Relaxed structures from a DFT study of the reaction O-H* + ZrCp(NMe2)3 → O-Zr(C5H5)(NMe2)2* + HNMe2 (first ligand exchange) on hydroxylated monoclinic HfO2(001), with 7.6 bridging OH per nm²

They can include metastable forms and reference structures, such as a clean host or a free molecule. Learned potentials proposed many of the starting structures, and made any amorphous part.

A slab (C11H39Hf32N3O72Zr), relaxed in r2SCAN+rVV10 with the first 36 atoms held:
158
Lattice="10.179 0 0 0 10.3684 0 0 0 30" pbc="T T F"
H 3.292 1.962 6
H 8.381 1.962 6.001
H 3.289 7.146 6
H 8.379 7.145 6
O 3.831 1.323 6.473
O 8.92 1.323 6.473
O 3.829 6.508 6.472
O 8.919 6.507 6.472
H 0.565 0.193 6.641
H 5.654 0.192 6.641
H 0.564 5.377 6.64
H 5.653 5.374 6.643
O 4.339 3.886 6.775
O 9.429 3.885 6.775
O 4.34 9.069 6.774
O 9.429 9.069 6.774
O 1.188 0.791 7.1
O 6.277 0.791 7.099
O 1.187 5.975 7.099
O 6.276 5.973 7.1
Hf 2.993 4.966 7.691
Hf 8.083 4.966 7.691
Hf 2.994 10.15 7.691
Hf 8.083 10.15 7.691
Hf 5.069 2.405 7.925
Hf 10.159 2.406 7.925
Hf 5.069 7.59 7.924
Hf 10.158 7.59 7.924
O 1.733 3.438 8.218
O 6.823 3.437 8.218
O 1.733 8.621 8.218
O 6.823 8.621 8.218
O 3.591 1.225 9.029
O 8.681 1.225 9.029
O 3.591 6.409 9.028
O 8.681 6.409 9.028
O 4.033 3.889 9.319
O 9.132 3.891 9.305
O 4.035 9.071 9.306
O 9.125 9.07 9.304
O 0.808 1.656 9.845
O 5.899 1.655 9.841
O 0.81 6.84 9.845
O 5.892 6.841 9.848
Hf 2.456 2.783 10.21
Hf 7.555 2.777 10.195
Hf 2.469 7.953 10.201
Hf 7.554 7.951 10.196
Hf 4.698 0.217 10.648
Hf 9.787 0.211 10.646
Hf 4.699 5.4 10.665
Hf 9.805 5.396 10.658
O 1.33 4.298 10.939
O 6.406 4.29 10.913
O 1.303 9.445 10.93
O 6.395 9.454 10.923
O 3.126 1.334 11.595
O 8.218 1.327 11.589
O 3.119 6.511 11.63
O 8.229 6.509 11.594
O 8.729 3.833 11.852
O 3.63 3.854 11.901
O 3.62 9.013 11.864
O 8.707 9.014 11.862
O 0.343 0.856 12.527
O 5.428 0.871 12.535
O 0.353 6.056 12.576
O 5.438 6.058 12.559
Hf 7.159 4.943 12.806
Hf 2.061 10.135 12.796
Hf 7.135 10.124 12.8
Hf 2.072 4.952 12.868
Hf 9.391 2.394 13.236
Hf 4.297 2.409 13.266
Hf 4.266 7.566 13.28
Hf 9.355 7.578 13.263
O 0.966 3.376 13.499
O 6.019 3.421 13.517
O 0.858 8.689 13.619
O 5.942 8.663 13.588
O 7.827 1.268 14.145
O 2.713 1.269 14.163
O 7.792 6.465 14.155
O 2.676 6.474 14.259
O 8.299 3.953 14.402
O 3.171 9.132 14.416
O 8.243 9.136 14.416
O 3.226 3.96 14.537
O 10.104 1.739 15.247
O 5.011 1.757 15.222
O 4.934 6.992 15.28
O 10.02 7.029 15.286
Hf 1.683 2.745 15.475
Hf 6.81 2.707 15.46
Hf 1.638 7.96 15.486
Hf 6.734 7.958 15.525
Hf 3.772 0.221 15.745
Hf 8.828 0.195 15.778
Hf 8.797 5.418 15.802
O 0.538 4.475 15.91
Hf 3.818 5.446 15.965
O 5.607 4.359 16.083
H 1.119 5.184 16.275
O 5.589 9.632 16.284
O 0.475 9.609 16.358
H 6.2 4.996 16.548
O 7.333 6.433 16.646
O 7.418 1.204 16.68
O 2.464 1.325 16.726
H 1.115 10.285 16.666
H 6.229 10.295 16.651
O 2.153 6.4 16.817
O 8.039 3.757 16.851
O 2.924 8.987 16.876
O 8.027 8.978 16.968
O 2.724 3.887 17.164
H 8.552 8.31 17.416
H 3.182 3.124 17.54
H 0.045 6.474 17.595
H 8.122 3.613 17.801
H 2.657 9.059 17.796
H 4.388 7.921 18
H 0.286 3.768 18.142
N 4.413 5.805 18.187
H 5.993 7.214 18.252
C 9.806 5.912 18.423
C 4.936 7.146 18.525
H 5.093 3.822 18.574
H 6.362 5.057 18.571
C 10.025 4.53 18.768
C 5.321 4.852 18.847
H 0.94 8.441 18.812
Zr 2.242 5.594 18.879
H 3.644 2.471 19.228
C 9.007 6.48 19.447
H 8.699 7.515 19.511
H 4.876 7.333 19.603
H 2.169 9.382 19.707
C 1.489 8.51 19.754
H 5.255 4.937 19.938
C 9.314 4.285 19.953
N 2.202 7.291 20.05
C 3.159 2.716 20.173
N 2.637 4.06 20.196
H 2.358 1.978 20.329
C 8.701 5.483 20.37
H 9.254 3.329 20.455
H 0.745 8.742 20.532
H 3.906 2.561 20.967
H 8.099 5.61 21.259
C 2.922 7.42 21.301
H 3.598 8.288 21.283
C 1.983 4.3 21.475
H 1.468 5.263 21.493
H 3.53 6.535 21.498
H 1.217 3.538 21.67
H 2.235 7.558 22.149
H 2.707 4.281 22.303

A slab (C11H39Hf32N3O72Zr), relaxed in r2SCAN+rVV10 with the first 36 atoms held:
158
Lattice="10.179 0 0 0 10.3684 0 0 0 30" pbc="T T F"
H 3.292 1.962 6
H 8.381 1.962 6.001
H 3.289 7.146 6
H 8.379 7.145 6
O 3.831 1.323 6.473
O 8.92 1.323 6.473
O 3.829 6.508 6.472
O 8.919 6.507 6.472
H 0.565 0.193 6.641
H 5.654 0.192 6.641
H 0.564 5.377 6.64
H 5.653 5.374 6.643
O 4.339 3.886 6.775
O 9.429 3.885 6.775
O 4.34 9.069 6.774
O 9.429 9.069 6.774
O 1.188 0.791 7.1
O 6.277 0.791 7.099
O 1.187 5.975 7.099
O 6.276 5.973 7.1
Hf 2.993 4.966 7.691
Hf 8.083 4.966 7.691
Hf 2.994 10.15 7.691
Hf 8.083 10.15 7.691
Hf 5.069 2.405 7.925
Hf 10.159 2.406 7.925
Hf 5.069 7.59 7.924
Hf 10.158 7.59 7.924
O 1.733 3.438 8.218
O 6.823 3.437 8.218
O 1.733 8.621 8.218
O 6.823 8.621 8.218
O 3.591 1.225 9.029
O 8.681 1.225 9.029
O 3.591 6.409 9.028
O 8.681 6.409 9.028
O 4.034 3.889 9.319
O 9.131 3.891 9.306
O 4.034 9.071 9.306
O 9.125 9.07 9.304
O 0.809 1.655 9.844
O 5.898 1.656 9.842
O 0.811 6.839 9.844
O 5.891 6.843 9.849
Hf 2.456 2.782 10.209
Hf 7.554 2.778 10.197
Hf 2.469 7.952 10.201
Hf 7.555 7.951 10.196
Hf 4.698 0.216 10.648
Hf 9.785 0.211 10.646
Hf 4.701 5.399 10.666
Hf 9.805 5.396 10.658
O 1.329 4.296 10.94
O 6.409 4.292 10.915
O 1.301 9.442 10.931
O 6.396 9.455 10.922
O 3.127 1.333 11.591
O 8.217 1.327 11.589
O 3.118 6.511 11.634
O 8.23 6.509 11.595
O 8.729 3.834 11.855
O 3.63 3.854 11.896
O 3.619 9.012 11.862
O 8.708 9.014 11.862
O 0.343 0.858 12.526
O 5.428 0.869 12.536
O 0.355 6.058 12.575
O 5.437 6.056 12.562
Hf 7.162 4.946 12.811
Hf 2.059 10.132 12.794
Hf 7.136 10.124 12.799
Hf 2.071 4.95 12.867
Hf 9.388 2.393 13.238
Hf 4.302 2.413 13.26
Hf 4.263 7.565 13.281
Hf 9.357 7.578 13.265
O 0.963 3.376 13.499
O 6.028 3.416 13.512
O 0.858 8.69 13.629
O 5.939 8.661 13.585
O 7.825 1.268 14.146
O 2.719 1.269 14.151
O 7.794 6.469 14.157
O 2.669 6.472 14.268
O 8.301 3.957 14.413
O 3.17 9.127 14.413
O 8.241 9.137 14.413
O 3.227 3.963 14.525
O 10.106 1.733 15.243
O 5.011 1.764 15.223
O 4.924 6.996 15.281
O 10.02 7.027 15.288
Hf 1.687 2.739 15.464
Hf 6.812 2.709 15.461
Hf 1.639 7.951 15.498
Hf 6.729 7.957 15.519
Hf 3.777 0.219 15.728
Hf 8.83 0.192 15.778
Hf 8.797 5.422 15.822
O 0.544 4.468 15.921
Hf 3.812 5.444 15.966
O 5.608 4.364 16.072
H 1.119 5.173 16.305
O 5.593 9.634 16.282
O 0.476 9.604 16.367
H 6.202 5.024 16.509
O 7.298 6.423 16.637
H 1.118 10.293 16.646
H 6.233 10.297 16.648
O 7.421 1.203 16.681
O 2.448 1.298 16.706
O 8.051 3.75 16.863
O 2.156 6.39 16.85
O 2.94 8.992 16.87
O 8.028 8.97 16.963
O 2.751 3.849 17.136
H 8.573 8.318 17.41
H 3.249 3.119 17.525
H 10.135 6.56 17.554
H 8.114 3.59 17.81
H 2.671 9.132 17.781
H 4.303 7.899 18.035
H 0.304 3.861 18.121
N 4.434 5.788 18.204
H 5.935 7.285 18.312
C 9.713 5.967 18.359
H 6.409 5.048 18.463
H 5.129 3.822 18.649
C 4.879 7.15 18.568
C 10.119 4.643 18.773
C 5.394 4.866 18.831
H 1.422 8.292 18.753
Zr 2.3 5.479 18.921
H 1.681 2.322 19.067
C 8.943 6.514 19.403
H 8.535 7.517 19.433
H 4.781 7.321 19.649
H 3.203 1.806 19.799
C 1.628 8.297 19.827
C 2.324 2.46 19.935
H 5.436 5.024 19.914
C 9.532 4.413 20.035
H 2.41 9.042 20.048
N 2.707 3.842 20.105
N 1.981 6.97 20.287
H 0.698 8.64 20.3
C 8.824 5.561 20.419
H 9.612 3.491 20.595
H 1.784 2.088 20.82
H 4.423 3.361 21.248
C 3.523 3.992 21.293
H 8.287 5.692 21.348
H 3.858 5.024 21.425
C 1.79 6.866 21.72
H 0.765 7.158 21.985
H 1.934 5.843 22.062
H 2.964 3.706 22.197
H 2.48 7.521 22.272

A slab (C11H39Hf32N3O72Zr), relaxed in r2SCAN+rVV10 with the first 36 atoms held:
158
Lattice="10.179 0 0 0 10.3684 0 0 0 30" pbc="T T F"
H 3.292 1.962 6
H 8.381 1.962 6.001
H 3.289 7.146 6
H 8.379 7.145 6
O 3.831 1.323 6.473
O 8.92 1.323 6.473
O 3.829 6.508 6.472
O 8.919 6.507 6.472
H 0.565 0.193 6.641
H 5.654 0.192 6.641
H 0.564 5.377 6.64
H 5.653 5.374 6.643
O 4.339 3.886 6.775
O 9.429 3.885 6.775
O 4.34 9.069 6.774
O 9.429 9.069 6.774
O 1.188 0.791 7.1
O 6.277 0.791 7.099
O 1.187 5.975 7.099
O 6.276 5.973 7.1
Hf 2.993 4.966 7.691
Hf 8.083 4.966 7.691
Hf 2.994 10.15 7.691
Hf 8.083 10.15 7.691
Hf 5.069 2.405 7.925
Hf 10.159 2.406 7.925
Hf 5.069 7.59 7.924
Hf 10.158 7.59 7.924
O 1.733 3.438 8.218
O 6.823 3.437 8.218
O 1.733 8.621 8.218
O 6.823 8.621 8.218
O 3.591 1.225 9.029
O 8.681 1.225 9.029
O 3.591 6.409 9.028
O 8.681 6.409 9.028
O 4.033 3.889 9.319
O 9.131 3.891 9.306
O 4.035 9.071 9.306
O 9.124 9.07 9.304
O 0.807 1.658 9.847
O 5.9 1.654 9.84
O 0.809 6.842 9.847
O 5.892 6.84 9.847
Hf 2.457 2.783 10.21
Hf 7.554 2.777 10.195
Hf 2.469 7.953 10.202
Hf 7.554 7.951 10.195
Hf 4.698 0.217 10.648
Hf 9.787 0.21 10.646
Hf 4.699 5.4 10.665
Hf 9.805 5.395 10.657
O 1.333 4.3 10.936
O 6.405 4.288 10.915
O 1.306 9.449 10.927
O 6.394 9.453 10.924
O 3.125 1.333 11.597
O 8.219 1.327 11.589
O 3.119 6.512 11.63
O 8.229 6.508 11.593
O 8.729 3.833 11.852
O 3.631 3.852 11.901
O 3.622 9.013 11.865
O 8.706 9.014 11.86
O 0.341 0.852 12.531
O 5.431 0.874 12.532
O 0.352 6.052 12.577
O 5.439 6.061 12.557
Hf 7.157 4.942 12.806
Hf 2.063 10.137 12.796
Hf 7.137 10.126 12.799
Hf 2.073 4.95 12.866
Hf 9.394 2.396 13.237
Hf 4.296 2.406 13.268
Hf 4.269 7.568 13.281
Hf 9.353 7.575 13.26
O 0.973 3.369 13.492
O 6.016 3.422 13.522
O 0.861 8.68 13.607
O 5.942 8.669 13.592
O 7.828 1.269 14.145
O 2.714 1.269 14.17
O 7.789 6.464 14.153
O 2.682 6.473 14.257
O 8.296 3.952 14.401
O 3.167 9.139 14.416
O 8.246 9.137 14.414
O 3.23 3.959 14.537
O 5.014 1.746 15.225
O 10.105 1.748 15.248
O 4.939 6.991 15.28
O 10.016 7.031 15.285
Hf 1.689 2.745 15.477
Hf 6.809 2.707 15.462
Hf 1.636 7.963 15.475
Hf 6.738 7.961 15.524
Hf 3.772 0.216 15.76
Hf 8.833 0.201 15.772
Hf 8.799 5.414 15.801
O 0.544 4.48 15.889
Hf 3.814 5.445 15.96
O 5.606 4.361 16.085
H 1.119 5.184 16.27
O 0.484 9.614 16.331
O 5.593 9.631 16.299
H 6.199 4.996 16.55
O 7.341 6.439 16.645
O 7.424 1.207 16.681
O 2.473 1.333 16.735
H 1.123 10.262 16.692
H 6.235 10.296 16.658
O 2.143 6.405 16.803
O 8.037 3.761 16.857
O 2.931 8.961 16.872
O 8.036 8.984 16.97
O 2.724 3.901 17.167
H 8.581 8.311 17.386
H 3.19 3.144 17.543
H 0.02 6.45 17.602
H 8.167 3.579 17.794
H 2.798 8.835 17.817
H 4.532 7.933 17.963
H 0.408 3.755 18.124
N 4.409 5.82 18.189
H 6.067 7.129 18.305
C 9.8 5.854 18.417
C 4.998 7.134 18.529
H 4.997 3.808 18.584
H 6.321 4.98 18.567
H 0.653 8.531 18.657
C 10.097 4.483 18.75
C 5.274 4.827 18.849
Zr 2.235 5.727 18.88
H 3.476 2.597 19.427
C 8.961 6.363 19.44
H 8.586 7.376 19.505
H 1.726 9.627 19.543
H 4.902 7.351 19.599
C 1.196 8.66 19.594
N 2.107 7.559 19.838
C 9.389 4.183 19.925
H 5.217 4.921 19.941
N 2.613 4.304 20.316
C 8.703 5.338 20.348
C 3.05 2.932 20.373
H 9.381 3.219 20.414
H 0.449 8.745 20.397
H 2.208 2.263 20.607
H 3.472 8.7 20.986
C 2.852 7.794 21.061
H 3.814 2.779 21.15
H 8.084 5.419 21.23
H 3.52 6.959 21.287
H 1.478 5.648 21.498
C 1.958 4.667 21.564
H 1.156 3.955 21.804
H 2.179 7.927 21.921
H 2.669 4.69 22.402

A slab (C11H39Hf32N3O72Zr), relaxed in r2SCAN+rVV10 with the first 36 atoms held:
158
Lattice="10.179 0 0 0 10.3684 0 0 0 30" pbc="T T F"
H 3.292 1.962 6
H 8.381 1.962 6.001
H 3.289 7.146 6
H 8.379 7.145 6
O 3.831 1.323 6.473
O 8.92 1.324 6.473
O 3.829 6.508 6.472
O 8.919 6.507 6.472
H 0.565 0.193 6.641
H 5.654 0.192 6.641
H 0.564 5.377 6.64
H 5.653 5.374 6.643
O 4.339 3.886 6.775
O 9.429 3.885 6.775
O 4.34 9.07 6.774
O 9.429 9.07 6.774
O 1.188 0.791 7.1
O 6.277 0.791 7.099
O 1.187 5.975 7.099
O 6.276 5.973 7.1
Hf 2.993 4.966 7.691
Hf 8.083 4.966 7.691
Hf 2.994 10.15 7.691
Hf 8.083 10.15 7.691
Hf 5.069 2.406 7.925
Hf 10.158 2.406 7.924
Hf 5.069 7.59 7.924
Hf 10.158 7.59 7.924
O 1.733 3.438 8.218
O 6.823 3.437 8.218
O 1.733 8.621 8.218
O 6.823 8.621 8.218
O 3.591 1.225 9.029
O 8.681 1.225 9.029
O 3.592 6.409 9.028
O 8.681 6.409 9.028
O 4.035 3.888 9.311
O 9.124 3.888 9.311
O 4.033 9.071 9.313
O 9.124 9.072 9.312
O 0.814 1.644 9.836
O 5.904 1.644 9.835
O 0.814 6.829 9.836
O 5.903 6.829 9.837
Hf 2.463 2.772 10.201
Hf 7.553 2.772 10.202
Hf 2.462 7.955 10.204
Hf 7.553 7.954 10.202
Hf 4.7 0.216 10.655
Hf 9.79 0.217 10.655
Hf 4.698 5.403 10.656
Hf 9.79 5.401 10.656
O 1.301 4.263 10.944
O 6.388 4.264 10.941
O 1.299 9.443 10.948
O 6.388 9.44 10.946
O 3.13 1.326 11.595
O 8.22 1.327 11.596
O 3.127 6.511 11.601
O 8.219 6.511 11.598
O 3.623 3.837 11.871
O 8.713 3.839 11.872
O 3.622 9.021 11.883
O 8.713 9.022 11.878
O 0.361 0.899 12.535
O 5.451 0.897 12.53
O 0.361 6.085 12.538
O 5.445 6.085 12.543
Hf 2.061 4.949 12.819
Hf 7.143 4.947 12.815
Hf 2.056 10.132 12.821
Hf 7.145 10.131 12.818
Hf 4.289 2.397 13.264
Hf 9.378 2.4 13.27
Hf 4.285 7.585 13.284
Hf 9.377 7.584 13.275
O 0.873 3.499 13.611
O 5.961 3.489 13.604
O 0.863 8.689 13.628
O 5.946 8.695 13.631
O 2.717 1.286 14.165
O 7.798 1.278 14.167
O 2.709 6.463 14.183
O 7.791 6.468 14.17
O 3.196 3.946 14.432
O 8.261 3.945 14.43
O 3.169 9.139 14.45
O 8.261 9.13 14.441
O 4.998 1.753 15.269
O 10.077 1.77 15.263
O 10.083 6.948 15.276
O 4.983 6.97 15.294
Hf 1.686 2.756 15.526
Hf 6.764 2.756 15.528
Hf 6.757 7.959 15.547
Hf 1.673 7.952 15.554
Hf 3.735 0.223 15.802
Hf 8.841 0.217 15.786
Hf 3.739 5.39 15.8
Hf 8.817 5.405 15.777
O 0.451 4.41 16.302
O 5.594 4.414 16.267
O 0.481 9.589 16.338
O 5.569 9.588 16.355
H 1.094 5.082 16.622
O 2.302 1.225 16.686
O 7.497 1.3 16.718
O 2.368 6.469 16.73
O 7.492 6.5 16.725
H 1.115 10.255 16.704
H 6.178 5.002 16.783
H 6.19 10.203 16.798
O 2.9 3.825 16.918
O 8.001 3.855 16.998
O 2.938 9.022 17.014
O 8.01 9.046 17.007
H 8.564 3.194 17.41
H 3.536 8.367 17.384
H 8.566 8.383 17.424
H 2.557 3.924 17.859
H 4.578 2.918 18.293
H 4.394 1.18 18.522
H 5.135 7.332 18.462
H 0.466 2.661 18.606
H 6.002 1.94 18.687
H 0.263 5.066 18.723
H 6.938 5.702 18.776
C 4.931 2.069 18.899
H 3.556 7.049 19.221
C 4.633 6.898 19.344
H 1.833 1.851 19.373
C 1.158 2.704 19.464
N 1.9 3.955 19.467
C 0.99 5.088 19.546
N 4.95 5.494 19.484
H 1.531 6.034 19.466
C 6.388 5.302 19.635
H 6.631 4.239 19.716
H 4.972 7.495 20.209
N 4.675 2.265 20.317
H 0.549 2.584 20.374
Zr 3.772 4.089 20.468
H 0.412 5.09 20.483
H 6.77 5.81 20.538
H 4.704 0.224 20.83
H 6.27 1.036 20.932
C 5.192 1.173 21.1
H 2.461 6.484 22.032
H 5.032 1.345 22.164
C 2.953 5.567 22.325
H 5.095 6.17 22.439
H 1.266 4.115 22.458
C 2.323 4.318 22.549
C 4.342 5.402 22.541
C 3.32 3.383 22.887
C 4.571 4.05 22.878
H 3.157 2.337 23.098
H 5.533 3.603 23.082

A slab (C9H32Hf32N2O72Zr), relaxed in r2SCAN+rVV10 with the first 36 atoms held:
148
Lattice="10.179 0 0 0 10.3684 0 0 0 30" pbc="T T F"
H 3.292 1.962 6
H 8.381 1.962 6.001
H 3.289 7.146 6
H 8.379 7.145 6
O 3.831 1.323 6.473
O 8.92 1.323 6.473
O 3.829 6.508 6.472
O 8.919 6.507 6.472
H 0.565 0.193 6.641
H 5.654 0.192 6.641
H 0.564 5.377 6.64
H 5.653 5.374 6.643
O 4.339 3.886 6.775
O 9.429 3.885 6.775
O 4.34 9.069 6.774
O 9.429 9.069 6.774
O 1.188 0.791 7.1
O 6.277 0.791 7.099
O 1.187 5.975 7.099
O 6.276 5.973 7.1
Hf 2.993 4.966 7.691
Hf 8.083 4.966 7.691
Hf 2.994 10.15 7.691
Hf 8.083 10.15 7.691
Hf 5.069 2.405 7.925
Hf 10.159 2.406 7.925
Hf 5.069 7.59 7.924
Hf 10.158 7.59 7.924
O 1.733 3.438 8.218
O 6.823 3.437 8.218
O 1.733 8.621 8.218
O 6.823 8.621 8.218
O 3.591 1.225 9.029
O 8.681 1.225 9.029
O 3.591 6.409 9.028
O 8.681 6.409 9.028
O 4.035 3.886 9.312
O 9.122 3.887 9.311
O 4.033 9.069 9.316
O 9.122 9.072 9.317
O 0.814 1.645 9.84
O 5.911 1.631 9.824
O 0.815 6.831 9.834
O 5.908 6.821 9.826
Hf 2.464 2.772 10.204
Hf 7.55 2.771 10.199
Hf 2.459 7.96 10.207
Hf 7.551 7.953 10.203
Hf 4.699 0.218 10.654
Hf 9.794 0.216 10.661
Hf 4.698 5.404 10.653
Hf 9.79 5.404 10.652
O 1.3 4.263 10.941
O 6.38 4.252 10.949
O 1.3 9.446 10.955
O 6.377 9.424 10.966
O 3.133 1.326 11.595
O 8.221 1.33 11.6
O 3.13 6.515 11.598
O 8.222 6.513 11.589
O 3.622 3.841 11.878
O 8.711 3.845 11.872
O 3.621 9.031 11.893
O 8.708 9.025 11.891
O 0.356 0.895 12.547
O 5.472 0.923 12.508
O 0.36 6.084 12.535
O 5.462 6.111 12.519
Hf 2.054 4.942 12.819
Hf 7.144 4.954 12.819
Hf 2.06 10.137 12.844
Hf 7.143 10.136 12.822
Hf 4.286 2.385 13.27
Hf 9.376 2.412 13.261
Hf 4.28 7.581 13.273
Hf 9.375 7.579 13.28
O 0.873 3.488 13.607
O 5.942 3.521 13.642
O 0.871 8.684 13.632
O 5.916 8.743 13.675
O 2.728 1.282 14.165
O 7.803 1.286 14.178
O 2.707 6.462 14.169
O 7.808 6.455 14.15
O 3.179 3.939 14.444
O 8.257 3.938 14.433
O 3.186 9.131 14.481
O 8.252 9.126 14.46
O 5.028 1.716 15.229
O 4.992 6.916 15.235
O 10.076 1.769 15.264
O 10.092 6.942 15.277
Hf 1.7 2.71 15.528
Hf 6.755 2.765 15.525
Hf 1.683 7.939 15.553
Hf 6.675 8.02 15.581
Hf 8.869 0.218 15.754
Hf 3.749 5.388 15.779
Hf 8.814 5.422 15.776
Hf 3.831 0.147 15.869
O 0.454 4.375 16.316
O 5.599 4.417 16.315
O 0.476 9.595 16.297
O 5.555 9.521 16.518
O 2.34 1.196 16.678
O 7.478 1.245 16.739
H 1.092 5.018 16.689
H 6.21 5.052 16.746
O 2.395 6.446 16.719
O 7.48 6.52 16.696
H 1.12 10.246 16.674
O 2.947 3.784 16.919
O 8.012 3.834 16.986
O 2.865 8.991 17.042
O 8.004 9.066 17.02
H 8.651 3.222 17.364
H 4.52 2.319 17.547
H 3.372 8.344 17.541
H 8.53 8.41 17.491
H 5.083 7.447 17.779
H 2.911 3.616 17.862
Zr 6.633 10.282 18.404
C 4.883 1.861 18.454
C 5.339 7.343 18.837
H 3.382 0.262 18.864
H 10.117 1.477 18.914
H 6.651 3.118 18.919
H 0.131 9.378 18.912
H 5.792 6.347 18.962
C 4.27 0.798 19.164
C 5.998 2.307 19.202
N 8.533 0.122 19.317
N 6.222 8.398 19.266
H 8.589 2.224 19.42
H 4.391 7.339 19.41
H 8.908 8.42 19.456
C 9.234 1.359 19.574
C 9.426 9.376 19.572
C 5.013 0.588 20.342
C 6.075 1.516 20.368
H 9.622 1.411 20.605
H 9.806 9.402 20.606
C 6.546 8.189 20.664
H 7.104 7.251 20.809
H 6.824 1.596 21.141
H 7.158 9.004 21.055
H 4.809 10.206 21.089
H 5.64 8.116 21.29

A slab (C9H32Hf32N2O72Zr), relaxed in r2SCAN+rVV10 with the first 36 atoms held:
148
Lattice="10.179 0 0 0 10.3684 0 0 0 30" pbc="T T F"
H 3.292 1.962 6
H 8.381 1.962 6.001
H 3.289 7.146 6
H 8.379 7.145 6
O 3.831 1.323 6.473
O 8.92 1.323 6.473
O 3.829 6.508 6.472
O 8.919 6.507 6.472
H 0.565 0.193 6.641
H 5.654 0.192 6.641
H 0.564 5.377 6.64
H 5.653 5.374 6.643
O 4.339 3.886 6.775
O 9.429 3.885 6.775
O 4.34 9.069 6.774
O 9.429 9.069 6.774
O 1.188 0.791 7.1
O 6.277 0.791 7.099
O 1.187 5.975 7.099
O 6.276 5.973 7.1
Hf 2.993 4.966 7.691
Hf 8.083 4.966 7.691
Hf 2.994 10.15 7.691
Hf 8.083 10.15 7.691
Hf 5.069 2.405 7.925
Hf 10.159 2.406 7.925
Hf 5.069 7.59 7.924
Hf 10.158 7.59 7.924
O 1.733 3.438 8.218
O 6.823 3.437 8.218
O 1.733 8.621 8.218
O 6.823 8.621 8.218
O 3.591 1.225 9.029
O 8.681 1.225 9.029
O 3.591 6.409 9.028
O 8.681 6.409 9.028
O 4.037 3.887 9.31
O 9.12 3.887 9.32
O 4.034 9.071 9.308
O 9.124 9.071 9.309
O 0.816 1.643 9.833
O 5.901 1.65 9.834
O 0.811 6.826 9.838
O 5.907 6.829 9.835
Hf 2.465 2.771 10.199
Hf 7.546 2.777 10.209
Hf 2.463 7.953 10.196
Hf 7.556 7.957 10.203
Hf 4.696 0.219 10.65
Hf 9.789 0.219 10.652
Hf 4.715 5.396 10.656
Hf 9.784 5.401 10.66
O 1.294 4.257 10.939
O 1.295 9.446 10.937
O 6.394 9.455 10.928
O 6.4 4.263 10.963
O 3.125 1.327 11.596
O 8.215 1.329 11.598
O 3.138 6.509 11.588
O 8.214 6.509 11.618
O 3.626 3.837 11.867
O 8.71 3.842 11.905
O 3.615 9.027 11.863
O 8.714 9.011 11.869
O 0.348 0.899 12.538
O 5.454 0.909 12.522
O 0.358 6.079 12.534
O 5.461 6.085 12.535
Hf 2.049 4.935 12.807
Hf 2.042 10.126 12.811
Hf 7.158 10.152 12.793
Hf 7.168 4.961 12.864
Hf 4.275 7.575 13.242
Hf 4.289 2.399 13.265
Hf 9.37 2.403 13.299
Hf 9.373 7.565 13.284
O 0.859 3.493 13.618
O 5.965 3.506 13.623
O 0.86 8.668 13.609
O 5.944 8.709 13.581
O 2.7 6.453 14.137
O 2.701 1.271 14.16
O 7.785 1.287 14.181
O 7.802 6.485 14.234
O 3.166 3.926 14.416
O 3.17 9.123 14.429
O 8.268 9.15 14.408
O 8.289 3.989 14.512
O 5.002 6.944 15.202
O 10.073 1.733 15.277
O 4.98 1.772 15.259
O 10.095 6.925 15.303
Hf 6.737 7.997 15.449
Hf 1.667 2.742 15.524
Hf 6.766 2.762 15.53
Hf 1.688 7.943 15.526
Hf 3.762 5.391 15.736
Hf 3.722 0.227 15.774
Hf 8.808 0.181 15.812
Hf 8.858 5.436 15.983
O 0.47 4.324 16.328
O 5.556 4.407 16.318
O 0.479 9.57 16.28
O 5.535 9.613 16.289
O 2.398 1.315 16.726
O 7.432 1.265 16.718
H 6.165 5.046 16.741
O 2.523 6.538 16.678
H 6.179 10.255 16.668
O 7.321 6.511 16.765
H 1.074 10.161 16.78
H 1.057 4.818 16.923
O 7.959 8.957 16.943
O 7.93 3.809 17.025
O 2.895 3.878 16.981
O 2.883 9.075 17.008
H 3.427 3.228 17.447
H 8.444 3.153 17.502
H 3.399 8.413 17.474
H 4.825 7.124 17.942
H 9.109 0.441 18.326
H 0.827 7.428 18.27
H 1.351 5.758 18.514
N 9.409 6.033 18.456
Zr 7.945 7.708 18.536
C 0.587 6.497 18.781
C 5.406 7.237 18.847
H 0.561 0.063 18.965
H 9.884 4.044 19.039
C 9.661 0.032 19.179
H 8.175 4.485 19.233
H 5.376 9.438 19.189
C 9.192 4.857 19.31
H 6.027 5.148 19.268
C 6.047 6.193 19.542
C 5.702 8.456 19.498
N 9.188 9.079 19.509
H 0.693 6.673 19.858
H 9.477 0.736 20.007
H 9.398 5.101 20.361
C 6.729 6.762 20.643
C 6.512 8.157 20.619
C 9.644 8.73 20.84
H 0.562 8.739 20.909
H 9.316 7.726 21.127
H 6.906 8.876 21.319
H 7.311 6.221 21.375
H 9.264 9.433 21.6
